Relaxed structures: Al0.625Ga0.375N/Al0.1875Ga0.8125N on Al0.625Ga0.375N(0001)

Each layer is strained to the substrate's lattice, and an alloy is one quasirandom cell.

Bulk Al0.1875Ga0.8125N, strained in its (0001) plane (Al0.1875Ga0.8125N), relaxed in r2SCAN+rVV10:
{"group": "Cm", "cell": {"a": 10.85, "b": 6.264, "c": 10.349, "beta": 90.0}, "sites": [["Al", "2a", 0.1673, 0, 0.6264], ["Al", "2a", 0.3332, 0, 0.8744], ["Al", "2a", 0.3335, 0.5, 0.8754], ["Ga", "2a", 0.1667, 0.5, 0.124], ["Ga", "2a", 0.1669, 0, 0.1238], ["Ga", "2a", 0.1673, 0.5, 0.6256], ["Ga", "2a", 0.3328, 0, 0.3757], ["Ga", "2a", 0.3336, 0.5, 0.3747], ["Ga", "4b", 0.0835, 0.2488, 0.3758], ["Ga", "4b", 0.0835, 0.2496, 0.8739], ["Ga", "4b", 0.4159, 0.2499, 0.6268], ["Ga", "4b", 0.4164, 0.2496, 0.1226], ["N", "2a", 0.1669, 0.5, 0.4377], ["N", "2a", 0.1669, 0, 0.4435], ["N", "2a", 0.1701, 0.5, 0.9356], ["N", "2a", 0.1705, 0, 0.936], ["N", "2a", 0.3295, 0, 0.6913], ["N", "2a", 0.3333, 0.5, 0.6933], ["N", "2a", 0.3334, 0, 0.1878], ["N", "2a", 0.3337, 0.5, 0.1868], ["N", "4b", 0.0831, 0.2496, 0.1872], ["N", "4b", 0.0851, 0.2446, 0.6857], ["N", "4b", 0.4132, 0.2496, 0.9332], ["N", "4b", 0.4164, 0.25, 0.4388]]}

A superlattice of the two layers (22 Al, 26 Ga and 48 N atoms), relaxed in r2SCAN:
96
Lattice="6.264 0 0 -3.132 5.4248 0 0 0 30.6949" pbc="T T T"
N 3.132 3.61 0.623
N 1.565 0.909 0.663
N 4.699 0.909 0.663
N 0 3.609 0.68
Al 3.132 1.808 1.245
Al -1.572 4.522 1.233
Al 1.572 4.522 1.233
Al 0 1.802 1.257
N 0 1.766 3.149
N 3.132 1.768 3.142
N -1.569 4.564 3.123
N 1.569 4.564 3.123
Al 1.567 0.908 3.767
Al 4.697 0.908 3.767
Ga 0 3.618 3.76
Ga 3.132 3.616 3.766
N 1.567 0.944 5.675
N 4.697 0.944 5.675
N 0 3.584 5.705
N 3.132 3.583 5.708
Al 0 1.805 6.299
Al 3.132 1.805 6.302
Ga -1.566 4.528 6.332
Ga 1.566 4.528 6.332
N 3.132 1.85 8.197
N 0 1.85 8.195
N -1.566 4.486 8.289
N 1.566 4.486 8.289
Ga 1.565 0.918 8.867
Ga 4.699 0.918 8.867
Al 0 3.611 8.872
Al 3.132 3.611 8.871
N 1.566 0.912 10.818
N 4.698 0.912 10.818
N 0 3.61 10.774
N 3.132 3.61 10.773
Al 0 1.811 11.396
Al 3.132 1.811 11.393
Al -1.566 4.52 11.368
Al 1.566 4.52 11.368
N 0 1.769 13.286
N 3.132 1.768 13.282
N -1.566 4.563 13.257
N 1.566 4.563 13.257
Al 1.567 0.909 13.901
Al 4.697 0.909 13.901
Ga 0 3.618 13.902
Ga 3.132 3.616 13.898
N 1.568 0.944 15.806
N 4.696 0.944 15.806
N 0 3.582 15.846
N 3.132 3.579 15.838
Al 0 1.8 16.431
Al 3.132 1.803 16.442
Ga -1.569 4.529 16.461
Ga 1.569 4.529 16.461
N 0 1.803 18.324
N 3.132 1.845 18.346
N -1.6 4.502 18.413
N 1.6 4.502 18.413
Ga 1.567 0.911 19.017
Ga 4.697 0.911 19.017
Ga 0 3.606 19.023
Al 3.132 3.606 19.018
N 3.132 3.609 20.92
N 1.566 0.904 20.972
N 4.698 0.904 20.972
N 0 3.61 20.978
Ga 0 1.803 21.635
Ga 3.132 1.811 21.624
Ga -1.573 4.515 21.619
Ga 1.573 4.515 21.619
N 0 1.802 23.589
N 3.132 1.805 23.578
N -1.568 4.519 23.582
N 1.568 4.519 23.582
Ga 0 3.614 24.24
Ga 3.132 3.611 24.242
Ga 1.568 0.902 24.25
Ga 4.696 0.902 24.25
N 1.569 0.938 26.222
N 4.695 0.938 26.222
N 0 3.577 26.199
N 3.132 3.573 26.194
Al 0 1.803 26.815
Al 3.132 1.806 26.828
Ga -1.569 4.516 26.839
Ga 1.569 4.516 26.839
N 0 1.807 28.707
N 3.132 1.849 28.731
N -1.601 4.499 28.796
N 1.601 4.499 28.796
Ga 1.567 0.912 29.399
Ga 4.697 0.912 29.399
Ga 0 3.605 29.414
Al 3.132 3.606 29.411

A superlattice of the two layers (18 Al, 30 Ga and 48 N atoms), relaxed in r2SCAN:
96
Lattice="6.264 0 0 -3.132 5.4248 0 0 0 30.6949" pbc="T T T"
N -1.569 4.564 0.627
N 1.569 4.564 0.627
N 0 1.765 0.657
N 3.132 1.767 0.65
Ga 0 3.617 1.248
Al 1.567 0.907 1.259
Al 4.698 0.907 1.259
Ga 3.132 3.615 1.256
N 1.567 0.944 3.159
N 4.697 0.944 3.159
N 0 3.585 3.187
N 3.132 3.584 3.192
Al 0 1.807 3.779
Al 3.132 1.806 3.782
Ga -1.565 4.529 3.812
Ga 1.565 4.529 3.812
N 0 1.852 5.667
N 3.132 1.852 5.669
N -1.566 4.488 5.761
N 1.566 4.488 5.761
Ga 1.566 0.919 6.333
Ga 4.699 0.919 6.333
Al 0 3.612 6.34
Al 3.132 3.613 6.34
N 0 3.612 8.235
N 3.132 3.613 8.235
N 1.566 0.914 8.277
N 4.699 0.914 8.277
Al 3.132 1.813 8.85
Al -1.566 4.522 8.826
Al 1.566 4.522 8.826
Al 0 1.813 8.852
N 0 1.772 10.736
N 3.132 1.771 10.732
N -1.566 4.565 10.709
N 1.566 4.565 10.709
Al 1.567 0.911 11.348
Al 4.697 0.911 11.348
Ga 0 3.62 11.349
Ga 3.132 3.618 11.345
N 1.568 0.946 13.248
N 4.696 0.946 13.248
N 0 3.585 13.289
N 3.132 3.581 13.28
Al 0 1.802 13.87
Al 3.132 1.806 13.881
Ga -1.569 4.532 13.9
Ga 1.569 4.532 13.9
N 0 1.805 15.758
N 3.132 1.847 15.779
N -1.6 4.504 15.846
N 1.6 4.504 15.846
Ga 1.567 0.913 16.448
Ga 4.697 0.913 16.448
Al 3.132 3.608 16.448
Ga 0 3.608 16.453
N 3.132 3.61 18.344
N 1.566 0.905 18.396
N 4.698 0.905 18.396
N 0 3.61 18.402
Ga 3.132 1.812 19.045
Ga -1.573 4.516 19.039
Ga 1.573 4.516 19.039
Ga 0 1.804 19.057
N 0 1.801 21.003
N 3.132 1.804 20.993
N -1.568 4.519 20.995
N 1.568 4.519 20.995
Ga 0 3.613 21.648
Ga 1.568 0.902 21.662
Ga 4.696 0.902 21.662
Ga 3.132 3.61 21.651
N 1.569 0.936 23.624
N 4.695 0.936 23.624
N 0 3.575 23.6
N 3.132 3.571 23.595
Al 0 1.801 24.213
Al 3.132 1.804 24.227
Ga -1.569 4.513 24.234
Ga 1.568 4.513 24.234
N 0 1.804 26.098
N 3.132 1.846 26.12
N -1.6 4.496 26.184
N 1.6 4.496 26.184
Ga 1.567 0.909 26.782
Ga 4.697 0.909 26.782
Ga 0 3.603 26.797
Al 3.132 3.603 26.791
N 1.566 0.906 28.727
N 4.698 0.906 28.727
N 0 3.606 28.745
N 3.132 3.605 28.686
Ga 0 1.798 29.398
Ga 3.132 1.806 29.387
Ga -1.573 4.518 29.37
Ga 1.574 4.518 29.37
